Relaxed point defects in CdSb2Al2Te (P3m1)

Each is one defect in a periodic cell, named by the atoms that it adds and removes. Nearby atoms may have rearranged, and its site needn't be the most stable one. Unless it was free, the lattice is the bulk crystal's, which may come from another functional.

One Al vacancy (Al23Cd12Sb24Te12, net moment 1.7 μB), relaxed in r2SCAN+rVV10:
71
Lattice="0 0 10.9494 13.2362 7.6419 10.9494 -13.2362 7.6419 10.9494" pbc="T T T"
Sb 0.015 0.009 2.717
Al 0.031 2.532 3.627
Al 4.385 2.532 3.627
Sb -4.395 2.545 6.3
Sb 0.102 2.491 6.304
Sb 4.31 2.488 6.304
Al -2.147 1.287 7.133
Te 2.207 1.274 9.31
Te -2.159 1.251 9.772
Te -8.824 5.146 9.772
Te -4.404 5.092 9.767
Te 0.044 5.069 9.772
Te 4.37 5.068 9.771
Te 8.82 5.092 9.766
Cd 0.221 0.127 10.896
Cd 2.207 3.569 10.895
Cd -2.181 3.808 10.947
Cd 6.596 3.808 10.946
Cd -6.633 3.838 10.955
Cd 0.008 7.62 10.955
Cd 4.407 7.619 10.955
Sb -6.615 3.823 13.717
Sb -2.196 3.817 13.723
Sb 2.208 3.806 13.665
Sb 6.611 3.817 13.722
Sb -4.411 7.641 13.717
Sb 0.004 7.644 13.717
Sb 4.412 7.644 13.717
Sb 8.826 7.641 13.717
Sb -8.836 7.651 13.665
Al -6.63 6.377 14.543
Al 2.208 6.353 14.543
Al 11.046 6.377 14.544
Al -4.404 2.546 14.565
Al -11.028 6.403 14.576
Al -2.2 6.365 14.565
Al 6.615 6.365 14.565
Sb -6.63 6.377 17.236
Sb -2.194 6.357 17.249
Sb 2.208 6.353 17.236
Sb 6.609 6.357 17.249
Sb 11.046 6.377 17.237
Sb -4.427 10.187 17.249
Sb 0.007 10.205 17.25
Sb 4.408 10.205 17.249
Sb -11.028 6.485 17.254
Al 0.019 5.04 18.082
Al 4.396 5.038 18.081
Al -8.862 5.138 18.082
Al -4.418 5.1 18.077
Al 8.833 5.1 18.077
Al -6.675 8.93 18.081
Al -2.205 8.917 18.09
Al 2.208 8.908 18.077
Al 6.62 8.916 18.09
Te -6.662 8.893 20.72
Te -2.205 8.916 20.722
Te 2.208 8.924 20.716
Te 6.62 8.916 20.722
Te 0.004 12.788 20.722
Cd -9.042 7.769 21.844
Cd -4.434 7.649 21.904
Cd 8.848 7.649 21.904
Cd -2.188 11.48 21.904
Cd 2.208 11.491 21.897
Sb -2.206 11.465 24.667
Sb 2.208 11.474 24.672
Al -4.417 10.188 25.514
Al 0.003 10.197 25.515
Al 4.413 10.197 25.514
Al 0.041 12.781 29.032
